Relaxed structures from a DFT study of interstitial H near the interface of Si3N4 on the polar faces of GaN

They can include metastable forms and reference structures, such as a clean host or a free molecule. Learned potentials proposed many of the starting structures, and made any amorphous part.

A periodic cell (Ga150H43N292Si100, charge -1), relaxed in HSE06:
585
Lattice="11.0371 11.4701 0 -11.9201 11.4701 0 -0.2932 -0.2245 23.9293" pbc="T T T"
H -4.193 10.233 0.042
H 7.223 10.274 0.012
N -1.764 12.686 0.447
N 9.707 12.698 0.45
N -0.409 18.091 0.542
N -2.357 4.352 0.728
N 4.278 11.042 0.747
N -2.73 15.871 0.683
N -7.192 11.106 0.766
N -4.932 13.439 0.823
N 6.52 13.403 0.826
N -8.086 14.208 0.838
N 3.384 14.153 0.829
N 0.322 15.019 0.827
N 5.663 16.432 0.77
N -5.794 16.455 0.757
N 1.713 20.324 0.833
N -1.39 21.1 0.785
N 0.728 3.557 0.88
N 3.012 5.772 0.933
N -0.121 6.508 0.878
N -6.236 8.078 0.905
N 5.243 8.059 0.9
N 2.112 8.803 0.88
N -0.981 9.587 0.856
N -10.242 11.903 0.857
N 1.22 11.865 0.872
N 2.604 17.234 0.892
N -3.621 18.82 0.921
N -3.217 7.339 1.001
N -4.076 10.391 1.03
N 7.401 10.382 0.999
Ga -3.182 13.961 1.245
Ga -2.263 10.959 1.338
Ga 9.216 10.963 1.305
Ga 8.263 13.932 1.264
Ga -1.79 19.302 1.343
Ga 0.389 1.674 1.357
Ga 4.727 6.245 1.421
Ga 0.802 10.152 1.421
Ga -5.401 11.738 1.434
Ga 6.058 11.706 1.44
Ga 2.918 12.338 1.438
Ga -8.554 12.388 1.442
Ga -0.048 13.135 1.359
Ga -6.236 14.648 1.407
Ga 5.228 14.622 1.411
Ga -0.962 16.334 1.41
Ga 4.299 17.725 1.418
Ga 1.335 18.495 1.37
Ga 0.39 21.652 1.386
Ga 2.55 4.069 1.495
Ga -3.669 5.535 1.493
Ga 1.716 6.985 1.464
Ga -1.42 7.826 1.513
Ga 3.881 9.305 1.493
Ga -7.577 9.351 1.481
Ga 2.137 15.534 1.459
Ga -4.076 17.023 1.452
Ga -0.611 4.762 1.554
Ga -4.513 8.609 1.592
Ga 6.983 8.597 1.555
N 0.34 1.724 3.347
N -2.274 10.932 3.322
N 9.204 10.924 3.292
N -0.097 13.203 3.34
N -3.128 13.969 3.269
N 8.33 13.951 3.289
N -0.957 16.294 3.334
N -1.823 19.306 3.307
N 2.549 3.984 3.438
N -3.626 5.532 3.417
N 4.801 6.302 3.394
N 1.663 7.068 3.426
N -1.413 7.841 3.435
N 3.886 9.344 3.415
N -7.583 9.364 3.406
N 0.79 10.106 3.393
N 6.069 11.641 3.397
N -5.398 11.66 3.397
N -8.455 12.416 3.401
N 3.02 12.399 3.396
N -6.276 14.727 3.371
N 5.194 14.717 3.375
N 2.119 15.457 3.405
N -4.051 17.011 3.375
N 4.361 17.78 3.393
N 1.241 18.554 3.355
N 0.362 21.584 3.361
N -0.55 4.779 3.452
N -4.5 8.608 3.496
N 6.989 8.597 3.46
Ga -4.915 13.46 3.95
Ga 0.79 3.476 4.042
Ga -2.313 4.234 4.038
Ga 3.014 5.787 4.005
Ga 2.102 8.849 4.048
Ga -0.97 9.649 4.027
Ga -4.04 10.425 4.021
Ga 7.442 10.412 4
Ga -10.247 11.911 3.982
Ga 1.228 11.91 3.986
Ga -1.839 12.703 3.999
Ga 9.635 12.69 3.995
Ga 6.547 13.442 3.956
Ga -8.026 14.195 4.035
Ga 3.444 14.185 4.025
Ga 0.353 14.969 3.996
Ga -2.714 15.73 3.977
Ga -5.823 16.492 4.021
Ga 5.635 16.485 4.035
Ga 2.571 17.265 3.977
Ga -0.502 18.063 4.013
Ga -3.577 18.795 4.011
Ga 1.671 20.327 4.019
Ga -1.401 21.108 3.969
Ga -0.084 6.57 4.071
Ga -3.173 7.319 4.071
Ga -6.275 8.079 4.068
Ga 5.215 8.07 4.057
Ga 4.325 11.137 4.054
Ga -7.145 11.155 4.052
N -4.917 13.45 5.927
N 6.55 13.443 5.932
N -2.71 15.739 5.93
N 2.57 17.266 5.946
N -1.399 21.108 5.931
N 0.803 3.492 5.989
N -2.29 4.259 5.978
N 3.016 5.792 5.967
N -0.083 6.567 6.009
N -3.161 7.333 6.002
N -6.268 8.089 6.002
N 5.219 8.086 5.991
N 2.119 8.867 5.99
N -0.964 9.645 5.975
N -4.036 10.409 5.973
N 7.445 10.403 5.954
N 4.331 11.147 5.997
N -7.142 11.152 5.998
N -10.238 11.916 5.959
N 1.236 11.92 5.962
N -1.836 12.689 5.963
N 9.641 12.682 5.961
N -8.021 14.203 5.985
N 3.449 14.201 5.977
N 0.36 14.974 5.953
N -5.808 16.495 5.962
N 5.655 16.492 5.975
N -0.514 18.045 5.96
N -3.582 18.806 5.953
N 1.682 20.338 5.969
Ga 0.372 1.712 6.632
Ga 2.573 4.009 6.613
Ga -0.514 4.769 6.613
Ga -3.618 5.54 6.592
Ga 4.78 6.289 6.601
Ga 1.703 7.073 6.606
Ga -1.393 7.87 6.624
Ga -4.495 8.624 6.596
Ga 6.998 8.615 6.571
Ga -7.595 9.367 6.618
Ga 3.887 9.36 6.614
Ga -10.677 10.142 6.616
Ga 0.8 10.148 6.633
Ga -2.278 10.912 6.628
Ga 9.207 10.899 6.606
Ga -5.37 11.676 6.604
Ga 6.107 11.666 6.595
Ga -8.48 12.425 6.622
Ga 2.995 12.426 6.62
Ga -0.07 13.196 6.624
Ga 8.305 13.941 6.598
Ga -3.165 13.959 6.586
Ga -6.249 14.705 6.591
Ga 5.218 14.701 6.595
Ga 2.127 15.486 6.598
Ga -0.947 16.252 6.589
Ga -4.04 17.015 6.562
Ga 4.328 17.763 6.608
Ga 1.264 18.548 6.591
Ga -1.823 19.34 6.596
N -2.727 2.487 8.546
N -3.611 5.56 8.521
N 4.789 6.282 8.545
N 1.713 7.082 8.542
N -4.493 8.629 8.537
N 6.997 8.621 8.514
N 3.891 9.351 8.549
N -3.165 13.966 8.539
N -6.252 14.702 8.541
N 5.219 14.703 8.546
N -0.931 16.257 8.541
N -4.041 17.03 8.498
N 1.274 18.554 8.533
N -1.812 19.369 8.545
N 0.385 1.716 8.6
N 2.577 4.01 8.566
N -0.493 4.78 8.559
N -6.696 6.286 8.554
N -1.38 7.902 8.568
N -7.591 9.354 8.557
N -10.666 10.14 8.587
N 0.811 10.146 8.598
N -2.275 10.91 8.585
N 9.211 10.9 8.565
N -5.377 11.663 8.566
N 6.102 11.658 8.555
N -8.476 12.427 8.576
N 3 12.432 8.573
N -0.058 13.197 8.596
N 2.132 15.486 8.556
Ga -2.283 4.294 9.133
Ga -0.06 6.596 9.14
Ga -3.156 7.352 9.131
Ga 5.235 8.076 9.133
Ga -2.717 15.767 9.13
Ga -0.496 18.067 9.136
Ga -3.586 18.819 9.115
Ga -1.396 1.218 9.192
Ga 0.831 3.503 9.242
Ga -5.361 5.012 9.169
Ga 3.013 5.795 9.195
Ga -6.251 8.079 9.153
Ga -9.348 8.854 9.223
Ga 2.131 8.855 9.216
Ga -4.044 10.398 9.206
Ga 7.441 10.392 9.181
Ga -7.161 11.137 9.187
Ga 4.315 11.136 9.17
Ga -1.839 12.698 9.2
Ga -4.929 13.445 9.194
Ga 6.544 13.443 9.187
Ga -8.02 14.21 9.213
Ga 3.45 14.216 9.216
Ga 0.389 14.982 9.24
Ga -5.792 16.481 9.157
Ga 2.568 17.267 9.203
Ga -0.94 9.679 9.289
Ga -10.214 11.902 9.281
Ga 1.261 11.911 9.28
Ga -1.376 21.144 9.28
N -3.141 7.377 11.04
N -3.569 18.842 11.027
N -1.414 1.24 11.126
N -2.283 4.341 11.052
N -5.338 4.983 11.118
N 3.01 5.802 11.134
N -0.062 6.634 11.054
N -6.23 8.045 11.089
N 5.255 8.043 11.065
N 7.434 10.394 11.147
N -7.194 11.088 11.122
N 4.282 11.091 11.103
N -1.857 12.715 11.139
N 6.551 13.433 11.149
N -2.717 15.809 11.054
N -5.774 16.448 11.106
N 2.568 17.273 11.146
N -0.494 18.103 11.055
N 0.833 3.521 11.232
N -9.329 8.831 11.18
N 2.151 8.833 11.164
N -4.052 10.395 11.175
N -4.922 13.428 11.16
N -8.014 14.215 11.159
N 3.455 14.226 11.168
N 0.391 15.001 11.234
N -0.927 9.746 11.313
N -10.2 11.889 11.254
N 1.275 11.9 11.252
N -1.363 21.21 11.31
Ga -0.515 4.862 11.642
Ga -2.702 2.563 11.686
Ga -3.606 5.625 11.726
Ga 4.801 6.249 11.697
Ga -6.679 6.252 11.718
Ga -1.394 7.898 11.724
Ga -4.477 8.585 11.723
Ga 7.008 8.585 11.689
Ga 3.938 9.279 11.73
Ga -5.445 11.629 11.739
Ga 6.038 11.628 11.7
Ga -3.144 14.036 11.706
Ga -0.955 16.338 11.653
Ga -4.046 17.091 11.715
Ga -1.822 19.364 11.725
Ga 0.355 1.704 11.838
Ga 1.677 7.052 11.799
Ga -7.545 9.279 11.759
Ga -0.086 13.184 11.844
Ga -6.251 14.681 11.777
Ga 5.225 14.686 11.774
Ga 1.239 18.522 11.82
Ga 2.617 4.045 11.899
Ga -2.35 11.003 11.873
Ga 9.132 11 11.859
Ga -8.431 12.428 11.865
Ga 3.048 12.429 11.856
Ga 2.168 15.523 11.922
Ga -10.545 10.102 12.01
Ga 0.93 10.105 11.99
H 0.215 1.486 13.378
H -8.201 12.576 13.444
H 3.294 12.58 13.434
H -0.231 13 13.386
N -2.513 2.954 13.529
N 5.683 11.496 13.533
N -0.674 5.2 13.562
N -3.384 5.777 13.638
N -6.452 6.102 13.611
N 5.029 6.103 13.588
N -1.488 7.829 13.612
N -4.483 8.278 13.612
N 7.005 8.282 13.576
N -5.814 11.491 13.575
N -2.971 14.428 13.556
N -1.114 16.674 13.584
N -3.823 17.249 13.628
N -1.909 19.287 13.619
N 1.398 7.152 13.71
N -7.408 8.678 13.75
N 4.075 8.688 13.708
N 0.971 18.605 13.741
N 2.989 4.252 13.757
N 2.518 15.759 13.795
N 1.57 9.839 13.918
N -2.891 11.478 13.947
N 8.61 11.472 13.908
N -6.321 14.597 13.864
N 5.146 14.607 13.867
H -0.005 4.541 13.992
N -9.897 9.816 13.958
H -0.449 16.01 14.009
Si -2.309 4.574 14.068
H -7.203 9.613 14.133
H 4.282 9.618 14.097
H -5.348 14.841 14.076
H 6.115 14.867 14.08
Si -2.754 16.049 14.081
Si -3.502 18.889 14.142
Si -0.224 6.843 14.23
Si -3.064 7.418 14.174
Si -5.97 7.609 14.211
Si 5.516 7.611 14.171
Si -7.342 16.113 14.342
Si -0.648 18.311 14.263
H 0.455 2.639 14.417
Si 2.39 8.36 14.438
Si 4.119 16.121 14.363
H -2.151 10.983 14.498
H 9.344 10.98 14.466
H 0.029 14.138 14.467
Si 1.955 19.811 14.489
Si -4.512 11.186 14.642
Si 6.988 11.193 14.588
Si -6.307 12.815 14.618
Si 5.195 12.822 14.571
Si -3.071 13.194 14.723
Si 8.424 13.192 14.692
N 0.57 3.384 15.106
Si 2.204 3.88 15.216
Si 0.896 10.635 15.205
N 0.124 14.891 15.15
Si -10.549 10.607 15.257
N -4.647 12.853 15.303
N 6.846 12.852 15.262
Si 1.746 15.398 15.269
N -10.369 12.282 15.515
N 1.083 12.311 15.472
N -2.266 4.297 15.726
N -0.795 10.662 15.67
N -2.695 15.811 15.747
N -1.216 22.118 15.672
N -8.509 14.21 15.818
N 2.935 14.23 15.838
N -3.422 19.335 15.845
N -1.355 1.819 15.881
N -0.417 6.746 15.946
N -5.768 7.654 15.918
N 5.737 7.662 15.878
N -2.981 7.848 15.887
N -4.87 10.176 15.945
N 6.641 10.197 15.897
N -7.251 11.939 15.94
N 4.247 11.97 15.877
N -1.802 13.323 15.91
N -0.812 18.268 16.011
Si -0.846 3.438 16.143
N 2.842 8.09 16.111
N -7.189 16.314 16.066
N 4.272 16.311 16.091
N -8.657 8.053 16.177
Si -1.287 14.945 16.173
Si -0.071 0.807 16.276
H -2.425 5.078 16.348
N 1.98 5.239 16.287
Si -0.527 12.286 16.282
Si -8.892 12.677 16.321
Si 2.589 12.664 16.254
Si 7.075 8.612 16.416
H -2.853 16.6 16.358
N 1.525 16.741 16.398
Si -4.414 8.585 16.461
Si 4.409 7.957 16.847
N 1.328 10.086 16.819
Si -1.622 7.554 16.931
Si -7.086 7.935 16.912
N -10.161 10.044 16.898
Si -6.187 10.868 16.942
Si 5.332 10.907 16.876
Si -2.09 19.068 16.898
Si 0.498 5.682 17.026
Si -7.375 14.833 16.979
Si 4.098 14.818 16.98
Si 3.443 5.418 17.146
H -5.489 13.547 17.076
H 5.992 13.552 17.054
Si 3.016 16.873 17.209
Si 0.073 17.238 17.155
Si -0.317 10.202 17.287
Si -0.778 21.68 17.297
N 4.312 9.619 17.432
Si 2.585 9.259 17.483
N -7.215 9.578 17.541
N -0.386 4.184 17.567
Si -8.949 9.177 17.612
N -0.823 15.696 17.611
N -6.221 13.848 17.722
N 5.257 13.835 17.704
H -4.528 6.129 17.849
H -5.073 17.528 17.848
N 2.164 12.832 17.902
N -9.389 12.944 17.937
N -1.591 20.398 17.939
N -0.123 0.326 17.993
N -1.085 8.904 17.951
N -0.55 11.788 17.996
N 4.053 6.742 18.051
N 7.148 8.809 18.125
N 6.445 11.622 18.147
N -2.489 17.913 18.088
N 3.63 18.176 18.109
N 3.516 4.058 18.17
N -1.94 6.466 18.182
N -4.38 8.78 18.171
N -5.069 11.6 18.192
N 3.062 15.476 18.2
H 1.625 12.088 18.317
N 0.745 6.651 18.357
H -9.938 12.21 18.356
H 8.369 13.628 18.555
N 0.192 18.238 18.584
H -3.156 13.623 18.732
Si -3.431 6.046 18.836
Si -3.951 17.458 18.802
Si -4.094 10.372 18.894
Si 7.418 10.403 18.855
Si 2.244 14.196 18.931
Si 2.65 2.853 18.976
Si -1.397 3.936 19.033
N -1.806 2.237 19.086
Si 5.488 12.761 19.134
N -2.221 13.682 19.123
Si -1.811 15.363 19.054
N 2.219 8.909 19.162
Si -6.027 12.768 19.154
N -3.123 4.438 19.326
N -9.372 8.882 19.345
N -3.514 15.896 19.342
Si -1.084 0.731 19.413
Si -1.523 12.145 19.418
Si -1.32 18.002 19.371
Si -0.666 6.611 19.516
Si 1.898 7.211 19.478
N -2.473 10.675 19.488
N 9.018 10.707 19.491
Si -1.782 20.798 19.641
Si -4.968 8.129 19.732
Si 6.592 8.164 19.684
Si -1.34 9.288 19.655
Si 4.418 6.279 19.786
Si 3.847 17.757 19.832
N -6.958 11.42 19.948
N 4.572 11.403 19.924
Si 1.18 18.761 19.948
N 0.877 14.495 19.969
N 1.353 3.209 20.054
N -0.575 4.978 20.085
N -8.043 13.799 20.06
N 3.389 13.753 20.107
N -6.375 16.373 20.147
N -0.951 16.466 20.072
N 2.806 5.91 20.234
N 4.992 7.944 20.199
N 4.976 16.375 20.184
N -4.364 18.354 20.235
N -3.994 6.856 20.282
N -6.584 7.941 20.277
N -4.836 9.766 20.326
N 6.698 9.79 20.293
N 5.964 13.959 20.346
N 2.134 17.344 20.277
N -1.976 19.267 20.319
Si -4.369 4.066 20.412
N -1.644 7.825 20.375
N -5.48 13.939 20.376
Si -4.758 15.499 20.434
Si 1.769 10.025 20.479
N 1.728 11.769 20.471
N -9.794 11.876 20.519
N 0.054 9.835 20.555
Si -9.763 10.136 20.576
Si 0.714 16.131 20.612
N -0.46 21.409 20.605
Si 1.075 5.049 20.747
N 0.703 6.966 20.682
Si -6.98 14.858 20.741
Si 4.832 9.734 20.754
Si -6.704 9.767 20.797
Si 3.356 12.188 20.77
Si -8.152 12.259 20.78
Si 4.462 14.827 20.752
Si 1.138 1.752 21.043
Si 0.714 13.041 21.041
N -0.47 1.01 21.13
H -0.286 10.604 21.137
N -0.903 12.38 21.139
H -0.814 22.242 21.093
Si -2.825 7.407 21.51
H 0.612 7.563 21.48
Si -3.187 18.859 21.464
H -0.261 19.706 21.531
N 3.176 9.84 21.602
N 0.279 18.842 21.568
N -8.354 9.928 21.666
Si -4.24 10.109 21.931
Si 7.296 10.111 21.901
N -3.547 11.761 22.14
N 7.95 11.767 22.145
N -4.154 4.262 22.177
N -4.527 15.765 22.177
N 8.232 8.758 22.312
N 0.351 16.289 22.323
N -3.352 8.751 22.393
N 5.555 10.137 22.371
N -5.969 10.193 22.395
H -4.351 12.337 22.407
N -7.384 15.137 22.394
N 4.065 15.075 22.412
N -2.352 17.496 22.356
Si -1.653 1.288 22.496
N 0.664 5.031 22.495
N -2.078 6.03 22.499
H 7.14 12.31 22.461
N 3.635 12.372 22.456
N -7.865 12.458 22.465
Si -2.099 12.712 22.495
N 1.242 13.745 22.532
N -1.784 14.49 22.521
N 1.667 2.42 22.565
N -1.365 3.065 22.558
H -6.019 6.096 22.578
H 5.546 6.133 22.555
Si -0.588 17.699 22.642
H -0.076 7.689 22.848
Si -2.929 15.862 22.837
Si -2.574 4.366 22.876
Si 4.059 10.786 22.917
Si -7.447 10.872 22.94
Si -6.106 16.2 22.931
Si 5.325 16.168 22.942
Si -0.441 6.271 23.045
Si 2.987 13.84 23.033
Si -8.503 13.932 23.04
Si -0.05 14.805 23.031
Si 0.359 3.455 23.079
H 1.474 20.098 23.742
H -1.756 20.859 23.695
H -6.469 7.906 23.818
H 4.989 7.883 23.812
H 1.866 8.577 23.792
H -1.352 9.295 23.769
H -3.963 18.749 23.841
H -3.513 7.267 23.92
